Relaxed structures from a DFT study of Zr on Si's site at the coherent twin boundary on (111) in Si (Fd-3m)

They can include metastable forms, forms that only their symmetry keeps from distorting, and reference structures, such as a clean host or a free molecule. Many lattices were held, and may come from another functional. Learned potentials proposed many of the starting structures, and made any amorphous part.

A periodic cell with the fault and a point defect at one site (287 Si and 1 Zr atoms), relaxed in r2SCAN:
288
Lattice="11.54 -6.6626 0 0 13.3252 0 0 0 37.7229" pbc="T T T"
Si 5.767 -3.329 2.336
Si 7.694 0 2.339
Si 5.775 3.334 2.337
Si 0.001 6.658 2.336
Si 3.847 6.662 2.339
Si 9.622 -3.336 2.351
Si 0.001 0 2.354
Si 3.842 -0.001 2.351
Si 1.92 3.327 2.351
Si 9.619 3.336 2.351
Si 7.7 6.661 2.351
Si 1.923 9.999 2.351
Si 7.69 -4.439 3.122
Si 5.77 -1.109 3.125
Si 9.617 -1.112 3.124
Si 3.853 2.224 3.122
Si 7.696 2.221 3.125
Si 1.925 5.55 3.125
Si 5.772 5.553 3.125
Si 0.001 8.878 3.122
Si 3.846 8.884 3.124
Si 1.917 -1.106 3.155
Si 0.001 2.212 3.155
Si 9.625 5.556 3.155
Si 7.673 -4.43 5.474
Si 1.921 -1.11 5.527
Si 5.77 -1.108 5.478
Si 9.616 -1.112 5.477
Si 0 2.218 5.527
Si 3.867 2.233 5.474
Si 7.696 2.221 5.477
Si 1.925 5.551 5.477
Si 5.771 5.554 5.478
Si 9.62 5.554 5.527
Si 0 8.859 5.474
Si 3.845 8.883 5.477
Si 9.577 -5.529 6.304
Si 3.854 -2.225 6.273
Si 7.691 -2.213 6.271
Si 1.964 1.133 6.303
Si 5.779 1.109 6.271
Si 9.612 1.104 6.271
Si 3.85 4.45 6.271
Si 7.687 4.438 6.273
Si 0.001 4.45 6.273
Si 1.93 7.766 6.271
Si 5.762 7.772 6.271
Si 0.001 11.058 6.304
Zr 0.001 0 8.508
Si 3.857 -2.227 8.619
Si 7.658 -2.18 8.621
Si 5.822 1.121 8.622
Si 9.601 1.06 8.621
Si 7.682 4.435 8.619
Si 0 4.453 8.619
Si 3.882 4.482 8.622
Si 1.941 7.722 8.621
Si 5.719 7.785 8.622
Si 9.345 -5.396 8.673
Si 2.197 1.268 8.673
Si 0 10.79 8.674
Si 5.773 -3.332 9.417
Si 9.578 -3.225 9.433
Si 3.958 -0.02 9.433
Si 7.694 0 9.421
Si 9.543 3.245 9.433
Si 5.766 3.329 9.417
Si 1.962 3.438 9.433
Si 7.583 6.642 9.432
Si 0.001 6.666 9.417
Si 3.848 6.663 9.421
Si 1.997 9.907 9.433
Si 0.001 0 11.413
Si 5.77 -3.332 11.79
Si 9.611 -3.335 11.794
Si 3.846 0.007 11.795
Si 7.693 0 11.789
Si 1.93 3.328 11.795
Si 5.77 3.331 11.79
Si 9.624 3.328 11.794
Si 0 6.663 11.789
Si 3.847 6.663 11.789
Si 7.695 6.67 11.794
Si 1.917 9.991 11.795
Si 9.687 -5.593 12.479
Si 1.854 1.07 12.48
Si 0.001 11.185 12.48
Si 3.846 -2.221 12.568
Si 7.693 -2.221 12.576
Si 5.77 1.111 12.576
Si 9.617 1.11 12.576
Si 0 4.441 12.568
Si 3.848 4.441 12.576
Si 7.694 4.442 12.567
Si 1.923 7.772 12.576
Si 5.77 7.773 12.576
Si 9.635 -5.562 14.854
Si 3.845 -2.22 14.92
Si 7.693 -2.221 14.925
Si 1.907 1.101 14.854
Si 5.772 1.112 14.925
Si 9.619 1.109 14.924
Si 0.001 4.439 14.92
Si 3.849 4.441 14.925
Si 7.697 4.443 14.919
Si 1.923 7.772 14.925
Si 5.771 7.774 14.925
Si 0.001 11.124 14.854
Si 7.713 -4.452 15.676
Si 1.915 -1.105 15.681
Si 5.769 -1.111 15.705
Si 9.619 -1.112 15.704
Si 0.001 2.211 15.681
Si 3.829 2.21 15.676
Si 7.695 2.223 15.705
Si 1.923 5.551 15.705
Si 5.773 5.551 15.705
Si 9.627 5.557 15.68
Si 0.001 8.905 15.676
Si 3.847 8.885 15.704
Si 7.704 -4.447 18.037
Si 1.922 -1.109 18.04
Si 0.002 2.216 18.041
Si 3.84 2.215 18.038
Si 9.622 5.554 18.04
Si 0.002 8.893 18.037
Si 5.771 -1.111 18.058
Si 9.619 -1.111 18.057
Si 7.695 2.222 18.057
Si 1.924 5.551 18.057
Si 5.773 5.551 18.057
Si 3.849 8.884 18.057
Si 5.779 -3.336 18.832
Si 9.621 -3.335 18.834
Si 0.002 0 18.835
Si 3.844 -0.001 18.834
Si 7.695 0 18.841
Si 1.922 3.328 18.834
Si 5.765 3.327 18.832
Si 9.62 3.335 18.834
Si 0.002 6.671 18.832
Si 3.848 6.662 18.841
Si 7.7 6.661 18.834
Si 1.924 9.998 18.834
Si 5.776 -3.334 21.189
Si 9.621 -3.334 21.191
Si 0.003 -0.001 21.192
Si 3.847 -0.001 21.191
Si 7.696 -0.001 21.196
Si 1.925 3.329 21.191
Si 5.769 3.329 21.189
Si 9.62 3.333 21.191
Si 0.003 6.666 21.189
Si 3.849 6.662 21.196
Si 7.698 6.662 21.191
Si 1.925 9.995 21.191
Si 9.62 -5.553 21.979
Si 3.851 -2.223 21.975
Si 7.698 -2.223 21.978
Si 1.925 1.109 21.98
Si 5.771 1.109 21.978
Si 9.619 1.112 21.978
Si 0.002 4.443 21.975
Si 3.847 4.44 21.978
Si 7.694 4.44 21.975
Si 1.926 7.774 21.978
Si 5.774 7.772 21.978
Si 0.003 11.105 21.979
Si 9.62 -5.553 24.335
Si 3.851 -2.222 24.332
Si 7.697 -2.222 24.335
Si 1.926 1.11 24.336
Si 5.772 1.109 24.335
Si 9.62 1.111 24.335
Si 0.003 4.442 24.332
Si 3.849 4.44 24.335
Si 7.696 4.441 24.332
Si 1.926 7.773 24.335
Si 5.774 7.772 24.335
Si 0.003 11.104 24.335
Si 7.697 -4.443 25.121
Si 1.927 -1.112 25.119
Si 5.773 -1.112 25.12
Si 9.62 -1.111 25.119
Si 0.003 2.221 25.12
Si 3.849 2.22 25.121
Si 7.696 2.22 25.12
Si 1.926 5.552 25.119
Si 5.773 5.551 25.12
Si 9.619 5.551 25.119
Si 0.003 8.883 25.121
Si 3.85 8.883 25.119
Si 7.697 -4.442 27.475
Si 1.928 -1.111 27.474
Si 5.774 -1.111 27.474
Si 9.62 -1.111 27.474
Si 0.003 2.221 27.474
Si 3.85 2.22 27.476
Si 7.697 2.22 27.474
Si 1.927 5.552 27.474
Si 5.773 5.551 27.474
Si 9.619 5.551 27.474
Si 0.004 8.883 27.475
Si 3.85 8.883 27.474
Si 5.773 -3.332 28.264
Si 9.62 -3.332 28.264
Si 0.003 -0.001 28.262
Si 3.85 -0.001 28.264
Si 7.697 -0.001 28.263
Si 1.927 3.331 28.264
Si 5.773 3.331 28.265
Si 9.62 3.331 28.264
Si 0.003 6.662 28.264
Si 3.85 6.662 28.263
Si 7.696 6.662 28.264
Si 1.927 9.993 28.264
Si 5.773 -3.332 30.64
Si 9.62 -3.331 30.639
Si 0.003 0 30.637
Si 3.85 -0.001 30.639
Si 7.696 -0.001 30.639
Si 1.926 3.331 30.639
Si 5.773 3.331 30.64
Si 9.619 3.331 30.639
Si 0.003 6.662 30.64
Si 3.85 6.662 30.639
Si 7.696 6.662 30.639
Si 1.927 9.993 30.639
Si 7.697 -4.442 31.428
Si 1.926 -1.111 31.427
Si 5.774 -1.111 31.429
Si 9.62 -1.11 31.429
Si 0.003 2.22 31.427
Si 3.849 2.22 31.429
Si 7.696 2.22 31.429
Si 1.927 5.552 31.429
Si 5.773 5.552 31.429
Si 9.62 5.552 31.427
Si 0.003 8.884 31.428
Si 3.85 8.883 31.429
Si 7.697 -4.443 33.783
Si 1.925 -1.111 33.781
Si 5.773 -1.112 33.784
Si 9.619 -1.11 33.784
Si 0.002 2.22 33.781
Si 3.848 2.22 33.783
Si 7.695 2.22 33.784
Si 1.926 5.553 33.784
Si 5.771 5.551 33.784
Si 9.62 5.552 33.781
Si 0.002 8.884 33.783
Si 3.85 8.883 33.784
Si 9.62 -5.553 34.569
Si 3.848 -2.221 34.567
Si 7.698 -2.222 34.569
Si 1.925 1.109 34.569
Si 5.771 1.109 34.57
Si 9.619 1.112 34.569
Si 0.003 4.44 34.566
Si 3.848 4.44 34.57
Si 7.697 4.442 34.566
Si 1.926 7.775 34.569
Si 5.774 7.772 34.569
Si 0.003 11.105 34.569
Si 9.62 -5.554 36.926
Si 3.847 -2.22 36.922
Si 7.698 -2.223 36.926
Si 1.924 1.109 36.926
Si 5.769 1.108 36.926
Si 9.618 1.113 36.926
Si 0.002 4.44 36.922
Si 3.845 4.44 36.926
Si 7.696 4.442 36.922
Si 1.925 7.776 36.926
Si 5.774 7.771 36.926
Si 0.002 11.106 36.926
Si 5.771 -3.331 37.705
Si 9.623 -3.334 37.715
Si 0.002 0 37.717
Si 3.844 -0.002 37.715
Si 7.695 0 37.708
Si 1.921 3.328 37.715
Si 5.773 3.332 37.706
Si 9.619 3.336 37.715
Si 0.002 6.661 37.705
Si 3.849 6.662 37.708
Si 7.699 6.66 37.715
Si 1.925 9.999 37.715

A periodic cell with the fault and a point defect at one site (287 Si and 1 Zr atoms), relaxed in r2SCAN:
288
Lattice="11.54 -6.6626 0 0 13.3252 0 0 0 37.7229" pbc="T T T"
Si 3.848 0.089 0.086
Si 1.655 3.34 2.163
Si 6.045 3.34 2.164
Si 5.731 -3.261 2.35
Si 9.558 -3.32 2.335
Si 7.692 -0.007 2.34
Si 11.536 0.034 2.329
Si 9.68 3.343 2.335
Si 3.849 6.646 2.328
Si 7.701 6.696 2.329
Si 1.967 10.063 2.35
Si 0.006 13.318 2.34
Si 3.849 0.367 2.468
Si 11.43 -4.464 3.132
Si 7.639 -4.404 3.122
Si 9.62 -1.104 3.123
Si 1.998 -1.008 3.122
Si 5.7 -1.008 3.123
Si 7.809 2.199 3.132
Si 1.895 5.532 3.09
Si 5.804 5.532 3.09
Si 9.618 5.558 3.124
Si 0.06 8.921 3.122
Si 3.849 8.886 3.123
Zr 3.85 3.06 3.421
Si 11.534 -4.461 5.488
Si 5.781 -1.138 5.477
Si 9.616 -1.134 5.48
Si 7.707 2.202 5.489
Si 1.931 5.498 5.464
Si 5.769 5.498 5.464
Si 9.624 5.529 5.48
Si 0.013 8.852 5.479
Si 3.85 8.867 5.477
Si 7.688 8.853 5.478
Si 1.92 12.187 5.477
Si 3.851 2.034 5.751
Si 7.696 -2.254 6.268
Si 11.539 -2.246 6.269
Si 9.627 1.084 6.27
Si 3.85 4.369 6.289
Si 7.703 4.417 6.269
Si 1.94 7.734 6.256
Si 5.762 7.734 6.256
Si 9.614 7.746 6.27
Si 0.005 11.071 6.268
Si 3.851 11.088 6.269
Si 1.854 1.039 6.354
Si 5.848 1.039 6.354
Si 7.699 -2.251 8.625
Si 9.624 1.081 8.627
Si 0.002 4.417 8.625
Si 3.85 4.406 8.641
Si 7.698 4.417 8.625
Si 1.931 7.739 8.614
Si 5.77 7.739 8.614
Si 9.617 7.744 8.627
Si 0.001 11.074 8.625
Si 3.85 11.077 8.623
Si 1.89 1.062 8.685
Si 5.811 1.062 8.685
Si 9.62 -3.361 9.413
Si 3.85 -0.031 9.421
Si 1.918 3.3 9.419
Si 5.783 3.299 9.419
Si 9.621 3.301 9.413
Si 0.008 6.637 9.412
Si 3.851 6.634 9.415
Si 7.693 6.638 9.412
Si 1.927 9.963 9.406
Si 5.774 9.963 9.407
Si 7.725 -0.045 9.452
Si 11.516 6.618 9.452
Si 9.622 -3.355 11.788
Si 3.85 -0.024 11.794
Si 7.71 -0.03 11.815
Si 1.926 3.311 11.793
Si 5.774 3.311 11.793
Si 9.619 3.308 11.788
Si 0.006 6.642 11.788
Si 3.85 6.641 11.79
Si 7.694 6.642 11.787
Si 11.531 6.633 11.815
Si 1.926 9.971 11.783
Si 5.774 9.971 11.783
Si 7.698 -2.251 12.584
Si 1.924 1.088 12.577
Si 5.777 1.088 12.577
Si 9.627 1.091 12.586
Si 0.003 4.423 12.577
Si 3.85 4.421 12.579
Si 7.697 4.422 12.577
Si 1.927 7.753 12.576
Si 5.772 7.753 12.576
Si 9.612 7.754 12.586
Si 0.002 11.074 12.584
Si 3.85 11.08 12.574
Si 7.696 -2.24 14.935
Si 1.926 1.096 14.929
Si 5.774 1.096 14.93
Si 9.624 1.097 14.936
Si 0.003 4.428 14.929
Si 3.85 4.427 14.931
Si 7.697 4.428 14.929
Si 1.927 7.759 14.929
Si 5.773 7.758 14.93
Si 9.616 7.76 14.936
Si 0.004 11.085 14.934
Si 3.85 11.088 14.927
Si 5.773 -1.125 15.712
Si 9.619 -1.125 15.713
Si 0.002 2.207 15.712
Si 3.85 2.206 15.713
Si 7.697 2.207 15.713
Si 1.926 5.538 15.712
Si 5.773 5.538 15.712
Si 9.62 5.538 15.713
Si 0.006 8.868 15.72
Si 3.85 8.869 15.713
Si 7.694 8.868 15.72
Si 1.927 12.2 15.711
Si 5.772 -1.118 18.066
Si 9.619 -1.118 18.067
Si 0.003 2.214 18.067
Si 3.849 2.213 18.067
Si 7.696 2.214 18.067
Si 1.926 5.545 18.067
Si 5.773 5.545 18.067
Si 9.619 5.544 18.067
Si 0.004 8.875 18.072
Si 3.849 8.876 18.067
Si 7.695 8.875 18.072
Si 1.926 12.207 18.066
Si 3.849 -0.007 18.85
Si 7.695 -0.007 18.85
Si 0.003 13.319 18.85
Si 9.619 -3.338 18.851
Si 1.926 3.325 18.85
Si 5.772 3.325 18.85
Si 9.619 3.325 18.851
Si 0.002 6.655 18.852
Si 3.849 6.656 18.85
Si 7.696 6.655 18.852
Si 1.927 9.988 18.852
Si 5.771 9.988 18.852
Si 5.771 -3.331 21.205
Si 9.619 -3.331 21.205
Si 0.002 0 21.204
Si 3.848 0 21.204
Si 7.695 0 21.204
Si 1.925 3.332 21.204
Si 5.772 3.332 21.205
Si 9.618 3.332 21.205
Si 0.002 6.662 21.206
Si 3.848 6.663 21.204
Si 7.695 6.662 21.206
Si 1.925 9.994 21.205
Si 9.618 -5.551 21.988
Si 3.848 -2.22 21.988
Si 7.695 -2.22 21.988
Si 1.925 1.112 21.988
Si 5.771 1.112 21.988
Si 9.618 1.111 21.988
Si 0.002 4.443 21.988
Si 3.848 4.443 21.988
Si 7.694 4.443 21.989
Si 1.925 7.774 21.988
Si 5.771 7.774 21.988
Si 0.001 11.106 21.988
Si 9.618 -5.544 24.342
Si 3.848 -2.213 24.34
Si 7.694 -2.213 24.341
Si 1.925 1.118 24.342
Si 5.771 1.118 24.342
Si 9.617 1.119 24.342
Si 3.848 4.45 24.342
Si 0.002 4.45 24.342
Si 7.694 4.451 24.342
Si 1.925 7.781 24.342
Si 5.771 7.781 24.342
Si 0.001 11.112 24.341
Si 7.694 -4.433 25.124
Si 1.925 -1.102 25.123
Si 5.77 -1.102 25.123
Si 9.617 -1.102 25.124
Si 0.001 2.231 25.123
Si 3.847 2.23 25.125
Si 7.694 2.231 25.124
Si 1.925 5.561 25.126
Si 5.77 5.561 25.126
Si 9.617 5.561 25.125
Si 0.001 8.892 25.124
Si 3.847 8.892 25.124
Si 7.693 -4.427 27.476
Si 1.926 -1.097 27.474
Si 5.769 -1.097 27.474
Si 9.616 -1.095 27.476
Si 0.002 2.238 27.475
Si 3.847 2.236 27.477
Si 7.693 2.238 27.475
Si 1.925 5.569 27.478
Si 5.77 5.569 27.478
Si 9.618 5.567 27.476
Si 0.001 8.899 27.476
Si 3.847 8.9 27.476
Si 5.77 -3.316 28.264
Si 9.616 -3.316 28.262
Si 0.004 0.017 28.256
Si 3.847 0.016 28.262
Si 7.69 0.017 28.256
Si 1.924 3.348 28.264
Si 5.77 3.348 28.264
Si 9.618 3.346 28.262
Si 0 6.679 28.262
Si 3.847 6.682 28.266
Si 7.694 6.679 28.262
Si 1.924 10.009 28.264
Si 5.77 -3.309 30.637
Si 9.615 -3.308 30.635
Si 0.008 0.026 30.626
Si 3.847 0.022 30.635
Si 7.686 0.026 30.625
Si 11.538 0.024 30.635
Si 1.924 3.356 30.638
Si 5.77 3.356 30.638
Si 9.619 3.354 30.635
Si 3.847 6.694 30.641
Si 7.696 6.687 30.635
Si 1.925 10.016 30.637
Si 7.693 -4.418 31.425
Si 1.925 -1.088 31.421
Si 5.769 -1.088 31.421
Si 9.607 -1.082 31.407
Si 0.001 2.245 31.42
Si 3.847 2.244 31.423
Si 7.694 2.245 31.42
Si 1.924 5.58 31.421
Si 5.77 5.58 31.422
Si 9.628 5.581 31.407
Si 0.001 8.907 31.425
Si 3.847 8.915 31.437
Si 7.693 -4.414 33.779
Si 1.927 -1.084 33.773
Si 5.768 -1.084 33.773
Si 9.597 -1.073 33.753
Si 3.847 2.245 33.776
Si 0 2.251 33.772
Si 7.694 2.251 33.772
Si 1.922 5.587 33.773
Si 5.772 5.587 33.773
Si 9.638 5.589 33.753
Si 0.002 8.911 33.778
Si 3.847 8.929 33.795
Si 11.518 -2.177 34.517
Si 3.847 4.471 34.55
Si 7.717 4.485 34.517
Si 9.619 -5.523 34.558
Si 3.848 -2.171 34.591
Si 7.689 -2.193 34.56
Si 1.923 1.134 34.556
Si 5.772 1.134 34.556
Si 9.616 1.14 34.558
Si 1.927 7.806 34.567
Si 5.768 7.806 34.567
Si 0.006 11.132 34.561
Si 9.621 -5.524 36.916
Si 7.686 -2.193 36.918
Si 11.504 -2.169 36.856
Si 1.93 1.125 36.909
Si 5.767 1.126 36.908
Si 9.615 1.139 36.915
Si 3.848 4.472 36.904
Si 7.732 4.493 36.856
Si 1.929 7.813 36.924
Si 5.768 7.813 36.924
Si 0.009 11.132 36.918
Si 3.848 -2.134 36.958
Si 1.877 3.372 37.586
Si 5.819 3.373 37.586
Si 5.758 -3.288 37.715
Si 9.611 -3.303 37.697
Si 0.002 0.027 37.705
Si 7.695 0.027 37.705
Si 9.625 3.359 37.697
Si 0.003 6.695 37.693
Si 3.848 6.685 37.696
Si 7.694 6.695 37.693
Si 1.939 10.037 37.715

A periodic cell with the fault and a point defect at one site (287 Si and 1 Zr atoms), relaxed in r2SCAN:
288
Lattice="11.54 -6.6626 0 0 13.3252 0 0 0 37.7229" pbc="T T T"
Si 5.762 -3.327 2.328
Si 9.619 -3.334 2.344
Si 3.843 -0.001 2.344
Si 7.693 0 2.338
Si 1.921 3.329 2.344
Si 5.778 3.336 2.328
Si 9.617 3.334 2.344
Si 0 6.653 2.329
Si 3.846 6.663 2.338
Si 7.696 6.662 2.344
Si 1.922 9.997 2.344
Si 0 0 2.352
Si 7.683 -4.436 3.108
Si 1.92 -1.108 3.145
Si 5.769 -1.109 3.122
Si 9.616 -1.112 3.122
Si 0 2.217 3.145
Si 3.857 2.227 3.108
Si 7.695 2.221 3.122
Si 1.924 5.55 3.122
Si 5.771 5.554 3.122
Si 9.62 5.554 3.145
Si 0 8.872 3.108
Si 3.845 8.884 3.122
Si 7.674 -4.432 5.457
Si 1.924 -1.112 5.51
Si 5.77 -1.109 5.476
Si 9.614 -1.111 5.476
Si -0.001 2.223 5.51
Si 3.864 2.231 5.456
Si 7.694 2.219 5.476
Si 1.925 5.552 5.476
Si 5.769 5.553 5.476
Si 9.615 5.551 5.511
Si -0.001 8.862 5.457
Si 3.845 8.882 5.476
Si 9.583 -5.533 6.271
Si 3.854 -2.225 6.268
Si 7.691 -2.217 6.265
Si 1.956 1.129 6.271
Si 5.774 1.11 6.266
Si 9.614 1.106 6.265
Si 3.849 4.445 6.266
Si 7.686 4.437 6.268
Si 0 4.45 6.268
Si 1.925 7.769 6.265
Si 5.765 7.773 6.266
Si 0 11.067 6.272
Si 9.336 -5.391 8.609
Si 7.659 -2.182 8.619
Si 11.539 -2.211 8.617
Si 5.819 1.12 8.619
Si 9.6 1.062 8.619
Si 2.204 1.273 8.608
Si 7.683 4.436 8.617
Si 3.879 4.48 8.619
Si 1.94 7.724 8.619
Si 5.72 7.783 8.62
Si -0.001 10.781 8.61
Si 3.855 11.098 8.617
Zr 0 0 8.928
Si 5.772 -3.333 9.415
Si 9.578 -3.238 9.426
Si 3.945 -0.015 9.426
Si 7.693 0 9.419
Si 5.766 3.329 9.415
Si 9.553 3.252 9.426
Si 1.96 3.424 9.426
Si 7.593 6.647 9.426
Si 0 6.665 9.415
Si 3.846 6.663 9.419
Si 1.985 9.914 9.426
Si -0.001 -0.001 11.669
Si 5.77 -3.332 11.789
Si 9.609 -3.329 11.793
Si 3.851 0.004 11.793
Si 7.693 0 11.789
Si 1.929 3.333 11.793
Si 5.769 3.331 11.789
Si 9.617 3.324 11.793
Si -0.001 6.663 11.789
Si 3.846 6.662 11.789
Si 7.687 6.667 11.793
Si 1.921 9.987 11.793
Si 9.637 -5.565 12.541
Si 1.901 1.098 12.541
Si -0.001 11.128 12.541
Si 3.847 -2.222 12.572
Si 7.69 -2.22 12.58
Si 5.772 1.111 12.58
Si 9.615 1.107 12.58
Si -0.001 4.442 12.572
Si 3.848 4.443 12.58
Si 7.692 4.441 12.572
Si 1.923 7.77 12.58
Si 5.766 7.774 12.58
Si 9.617 -5.553 14.902
Si 3.845 -2.22 14.925
Si 7.69 -2.22 14.931
Si 1.922 1.11 14.902
Si 5.771 1.112 14.931
Si 9.617 1.108 14.931
Si 0 4.44 14.925
Si 3.849 4.442 14.931
Si 7.694 4.443 14.925
Si 1.922 7.771 14.931
Si 5.768 7.775 14.931
Si 0 11.105 14.902
Si 7.697 -4.444 15.704
Si 1.918 -1.108 15.699
Si 5.768 -1.11 15.712
Si 9.616 -1.113 15.712
Si -0.001 2.216 15.699
Si 3.842 2.218 15.704
Si 7.694 2.222 15.712
Si 1.922 5.55 15.712
Si 5.771 5.553 15.712
Si 9.62 5.555 15.698
Si -0.001 8.888 15.704
Si 3.845 8.885 15.712
Si 7.695 -4.443 18.06
Si 1.922 -1.109 18.056
Si 5.769 -1.11 18.066
Si 9.617 -1.111 18.066
Si 0 2.219 18.056
Si 3.845 2.22 18.06
Si 7.694 2.222 18.066
Si 1.923 5.551 18.066
Si 5.771 5.552 18.066
Si 9.618 5.553 18.056
Si 0 8.886 18.06
Si 3.846 8.885 18.066
Si 5.771 -3.332 18.847
Si 9.618 -3.333 18.846
Si 0 0 18.845
Si 3.844 0 18.846
Si 7.693 0 18.848
Si 1.921 3.33 18.846
Si 5.768 3.33 18.847
Si 9.617 3.334 18.846
Si 0 6.664 18.847
Si 3.846 6.663 18.848
Si 7.695 6.662 18.846
Si 1.922 9.996 18.846
Si 5.771 -3.332 21.203
Si 9.617 -3.332 21.202
Si 0 0 21.201
Si 3.845 0 21.202
Si 7.693 0 21.203
Si 1.923 3.331 21.202
Si 5.769 3.331 21.202
Si 9.617 3.333 21.202
Si 0 6.664 21.203
Si 3.847 6.663 21.203
Si 7.695 6.663 21.202
Si 1.923 9.995 21.202
Si 9.617 -5.552 21.987
Si 3.847 -2.221 21.986
Si 7.694 -2.221 21.987
Si 1.923 1.11 21.987
Si 5.769 1.11 21.987
Si 9.616 1.112 21.987
Si 0 4.442 21.986
Si 3.846 4.442 21.987
Si 7.693 4.442 21.986
Si 1.923 7.774 21.987
Si 5.771 7.773 21.987
Si 0 11.105 21.987
Si 9.617 -5.552 24.343
Si 3.847 -2.22 24.342
Si 7.694 -2.221 24.342
Si 1.923 1.111 24.343
Si 5.77 1.111 24.342
Si 9.617 1.112 24.342
Si 0 4.443 24.342
Si 3.846 4.442 24.342
Si 7.693 4.442 24.342
Si 1.924 7.774 24.342
Si 5.771 7.773 24.342
Si 0 11.105 24.343
Si 7.694 -4.442 25.126
Si 1.924 -1.11 25.126
Si 5.77 -1.11 25.126
Si 9.617 -1.11 25.126
Si 0 2.222 25.126
Si 3.846 2.221 25.126
Si 7.693 2.221 25.126
Si 1.923 5.553 25.126
Si 5.77 5.552 25.126
Si 9.616 5.552 25.126
Si 0 8.884 25.126
Si 3.847 8.884 25.126
Si 7.694 -4.441 27.48
Si 1.924 -1.11 27.48
Si 5.77 -1.11 27.479
Si 9.617 -1.11 27.479
Si 0 2.222 27.48
Si 3.847 2.221 27.48
Si 7.694 2.222 27.479
Si 1.924 5.553 27.479
Si 5.77 5.553 27.479
Si 9.617 5.553 27.48
Si 0.001 8.884 27.48
Si 3.847 8.884 27.479
Si 5.771 -3.331 28.268
Si 9.617 -3.33 28.268
Si 0 0.001 28.266
Si 3.847 0 28.268
Si 7.694 0.001 28.267
Si 1.924 3.332 28.268
Si 5.77 3.332 28.268
Si 9.617 3.332 28.268
Si 0 6.664 28.268
Si 3.847 6.663 28.267
Si 7.693 6.663 28.268
Si 1.924 9.994 28.268
Si 5.771 -3.331 30.642
Si 9.617 -3.33 30.642
Si 0 0.001 30.64
Si 3.847 0 30.642
Si 7.694 0.001 30.641
Si 1.924 3.332 30.642
Si 5.77 3.332 30.642
Si 9.617 3.332 30.642
Si 0 6.664 30.642
Si 3.847 6.663 30.641
Si 7.694 6.663 30.642
Si 1.924 9.995 30.642
Si 7.694 -4.441 31.43
Si 1.923 -1.109 31.428
Si 5.771 -1.11 31.429
Si 9.617 -1.109 31.429
Si 0.001 2.221 31.429
Si 3.847 2.221 31.43
Si 7.693 2.221 31.429
Si 1.924 5.554 31.429
Si 5.77 5.553 31.429
Si 9.618 5.553 31.428
Si 0.001 8.885 31.43
Si 3.848 8.884 31.429
Si 7.694 -4.442 33.784
Si 1.922 -1.109 33.781
Si 5.771 -1.11 33.783
Si 9.617 -1.109 33.783
Si 0 2.22 33.781
Si 3.846 2.221 33.784
Si 7.693 2.221 33.783
Si 1.923 5.553 33.783
Si 5.769 5.552 33.783
Si 9.618 5.553 33.781
Si 0 8.885 33.784
Si 3.847 8.883 33.783
Si 9.618 -5.552 34.569
Si 3.846 -2.22 34.563
Si 7.695 -2.221 34.568
Si 1.923 1.11 34.569
Si 5.769 1.11 34.568
Si 9.617 1.112 34.568
Si 0 4.441 34.563
Si 3.846 4.442 34.568
Si 7.695 4.443 34.563
Si 1.924 7.775 34.568
Si 5.771 7.773 34.568
Si 0 11.106 34.569
Si 9.618 -5.553 36.925
Si 3.844 -2.219 36.917
Si 7.695 -2.222 36.923
Si 1.922 1.11 36.925
Si 5.768 1.11 36.923
Si 9.616 1.112 36.923
Si 0 4.439 36.917
Si 3.845 4.441 36.923
Si 7.696 4.443 36.917
Si 1.923 7.775 36.923
Si 5.771 7.772 36.923
Si 0 11.106 36.925
Si 5.767 -3.329 37.699
Si 9.62 -3.332 37.71
Si 0 0 37.715
Si 3.844 -0.001 37.71
Si 7.693 0 37.706
Si 1.921 3.33 37.71
Si 5.774 3.334 37.699
Si 9.617 3.335 37.71
Si 0 6.659 37.699
Si 3.847 6.663 37.706
Si 7.696 6.661 37.71
Si 1.924 9.997 37.71
